Relaxed surfaces of La3SiBr3 (Pm-3m)

Miller indices refer to the conventional cell with roughly a = 6.0 Å. A slab's termination, or an adsorbate's site, needn't be the most stable one. Unless it was free, the lattice is the bulk crystal's, which may come from another functional.

A (100) slab (9 Br, 9 La and 3 Si atoms), relaxed in r2SCAN+rVV10 with the first 7 atoms held:
21
Lattice="6.0849 0 0 0 6.0849 0 0 0 30.8523" pbc="T T F"
Br 3.042 0 13.905
Br 0 3.042 13.905
La 3.042 3.042 13.905
Br 0 0 16.947
La 3.042 0 16.947
La 0 3.042 16.947
Si 3.042 3.042 16.947
Br 3.042 0 7.757
Br 0 3.042 7.757
La 3.042 3.042 8.076
La 3.042 0 10.838
La 0 3.042 10.838
Si 3.042 3.042 10.892
Br 0 0 11.005
Br 3.042 0 19.982
Br 0 3.042 19.982
La 3.042 3.042 19.994
Br 0 0 23.046
La 3.042 0 22.955
La 0 3.042 22.955
Si 3.042 3.042 23.104

A (110) slab (12 Br, 12 La and 4 Si atoms), relaxed in r2SCAN+rVV10:
28
Lattice="6.0849 0 0 0 8.6054 0 0 0 32.8507" pbc="T T F"
Br 0 6.645 7.593
La 3.042 6.604 8.119
Br 3.042 4.263 9.89
Si 3.042 0.003 9.995
La 0 8.526 10.055
La 3.042 2.142 12.115
Br 0 2.186 12.059
La 3.042 6.395 12.133
Br 0 6.49 12.219
La 0 4.266 14.274
Si 3.042 4.271 14.281
Br 3.042 8.579 14.271
Br 0 2.056 16.366
La 3.042 2.12 16.421
La 3.042 6.423 16.429
Br 0 6.358 16.485
Br 3.042 4.276 18.58
La 0 8.568 18.577
Si 3.042 8.574 18.57
Br 0 2.187 20.631
La 3.042 2.093 20.717
La 3.042 6.444 20.736
Br 0 6.489 20.792
La 0 4.223 22.795
Si 3.042 4.305 22.856
Br 3.042 8.565 22.961
La 3.042 2.302 24.731
Br 0 2.343 25.257

A (310) slab (18 Br, 18 La and 6 Si atoms), relaxed in r2SCAN+rVV10 with the first 14 atoms held:
42
Lattice="6.0849 0 0 0 19.2422 0 0 0 26.2232" pbc="T T F"
La 0 5.773 11.668
Si 3.042 5.773 11.668
Br 3.042 15.394 11.668
Br 0 2.886 12.631
La 3.042 2.886 12.631
Br 0 12.507 12.631
La 3.042 12.507 12.631
La 0 0 13.593
Si 3.042 0 13.593
Br 3.042 9.621 13.593
Br 0 6.735 14.555
La 3.042 6.735 14.555
Br 0 16.356 14.555
La 3.042 16.356 14.555
Br 3.042 7.595 7.84
La 0 17.241 7.895
Si 3.042 17.179 7.934
Br 0 14.3 8.486
Br 0 4.724 8.774
La 3.042 14.39 8.85
La 3.042 4.895 9.01
Br 3.042 1.948 9.701
La 0 11.535 9.805
Si 3.042 11.552 9.752
La 3.042 8.645 10.648
Br 0 18.227 10.695
La 3.042 18.326 10.707
Br 0 8.697 10.819
Br 3.042 3.837 15.533
Si 3.042 13.464 15.489
La 0 13.467 15.559
Br 0 10.485 16.21
La 3.042 0.891 16.276
La 3.042 10.57 16.408
Br 0 1.04 16.507
La 0 7.665 17.355
Si 3.042 7.755 17.494
Br 3.042 17.344 17.477
La 3.042 14.422 18.127
La 3.042 5.061 18.233
Br 0 14.41 18.522
Br 0 4.861 18.644

A (210) slab (12 Br, 12 La and 4 Si atoms), relaxed in r2SCAN+rVV10 with the first 14 atoms held:
28
Lattice="6.0849 0 0 0 13.6063 0 0 0 27.8856" pbc="T T F"
Br 0 5.443 11.902
La 3.042 5.443 11.902
La 0 12.246 11.902
Si 3.042 12.246 11.902
Br 3.042 2.721 13.263
Br 0 9.524 13.263
La 3.042 9.524 13.263
Br 0 0 14.623
La 3.042 0 14.623
La 0 6.803 14.623
Si 3.042 6.803 14.623
Br 0 4.082 15.984
La 3.042 4.082 15.984
Br 3.042 10.885 15.984
Br 3.042 13.534 7.905
Br 0 10.765 9.196
La 3.042 10.974 9.394
Br 3.042 8.106 10.459
La 3.042 1.172 10.591
Br 0 1.459 10.629
Br 0 8.483 17.202
La 0 1.352 17.274
La 3.042 8.218 17.276
Si 3.042 1.399 17.4
La 3.042 12.274 18.648
Br 0 12.404 18.955
Si 3.042 9.572 19.911
La 0 9.59 19.951

A (320) slab (21 Br, 21 La and 7 Si atoms), relaxed in r2SCAN+rVV10 with the first 28 atoms held:
49
Lattice="6.0849 0 0 0 21.9395 0 0 0 29.985" pbc="T T F"
Br 0 10.126 12.039
La 3.042 10.126 12.039
La 0 21.096 12.039
Si 3.042 21.096 12.039
Br 3.042 3.375 12.883
Br 0 14.345 12.883
La 3.042 14.345 12.883
La 0 7.594 13.727
Si 3.042 7.594 13.727
Br 0 18.564 13.727
La 3.042 18.564 13.727
Br 0 0.844 14.571
La 3.042 0.844 14.571
Br 3.042 11.814 14.571
Br 0 5.063 15.414
La 3.042 5.063 15.414
La 0 16.033 15.414
Si 3.042 16.033 15.414
Br 0 9.282 16.258
La 3.042 9.282 16.258
Br 3.042 20.252 16.258
La 0 2.531 17.102
Si 3.042 2.531 17.102
Br 0 13.501 17.102
La 3.042 13.501 17.102
Br 3.042 6.751 17.946
Br 0 17.72 17.946
La 3.042 17.72 17.946
Br 3.042 21.879 7.92
Br 0 19.283 9.538
Br 3.042 8.476 9.575
La 3.042 19.518 9.705
La 3.042 1.482 10.442
Br 0 1.791 10.429
Br 3.042 16.81 11.125
Br 0 5.798 11.225
La 3.042 6.09 11.349
Br 0 21.772 18.554
La 0 10.952 18.72
La 3.042 21.917 18.725
Si 3.042 11.011 18.836
Br 0 4.526 19.44
La 3.042 4.272 19.578
La 3.042 8.463 20.428
La 0 19.432 20.377
Si 3.042 19.438 20.362
Br 0 8.619 20.693
Si 3.042 5.949 22.009
La 0 5.952 22.037

A (320) slab (21 Br, 21 La and 7 Si atoms), relaxed in r2SCAN+rVV10 with the first 21 atoms held:
49
Lattice="6.0849 0 0 0 21.9395 0 0 0 26.6097" pbc="T T F"
Br 3.042 3.375 11.195
Br 0 14.345 11.195
La 3.042 14.345 11.195
La 0 7.594 12.039
Si 3.042 7.594 12.039
Br 0 18.564 12.039
La 3.042 18.564 12.039
Br 0 0.844 12.883
La 3.042 0.844 12.883
Br 3.042 11.814 12.883
Br 0 5.063 13.727
La 3.042 5.063 13.727
La 0 16.033 13.727
Si 3.042 16.033 13.727
Br 0 9.282 14.571
La 3.042 9.282 14.571
Br 3.042 20.252 14.571
La 0 2.531 15.414
Si 3.042 2.531 15.414
Br 0 13.501 15.414
La 3.042 13.501 15.414
Br 0 19.346 7.74
Br 3.042 8.321 7.848
La 3.042 19.54 8.076
Br 0 1.775 8.63
La 0 12.632 8.734
La 3.042 1.468 8.815
Si 3.042 12.642 8.799
Br 3.042 16.901 9.486
Br 0 5.781 9.551
La 3.042 6.042 9.684
La 3.042 10.083 10.29
La 0 21.104 10.291
Br 0 10.181 10.41
Si 3.042 21.096 10.437
Br 3.042 6.749 16.248
La 3.042 17.638 16.333
Br 0 17.695 16.296
Br 0 21.764 16.859
La 0 10.933 17.038
La 3.042 21.918 17.009
Si 3.042 10.949 17.1
La 3.042 4.157 17.727
Br 3.042 15.141 17.912
Br 0 4.295 17.999
La 3.042 8.593 18.56
La 0 19.427 18.712
Si 3.042 19.529 18.686
Br 0 8.537 19.003
